Relaxed structures: bilayer CoTe2

The layers stand free in vacuum.

One layer alone (CoTe2), relaxed in r2SCAN+rVV10:
3
Lattice="3.6904 0 0 -1.8452 3.196 0 0 0 22.68" pbc="T T F"
Te 1.845 1.065 12.751
Co 0 0 14.155
Te 0 2.131 15.56
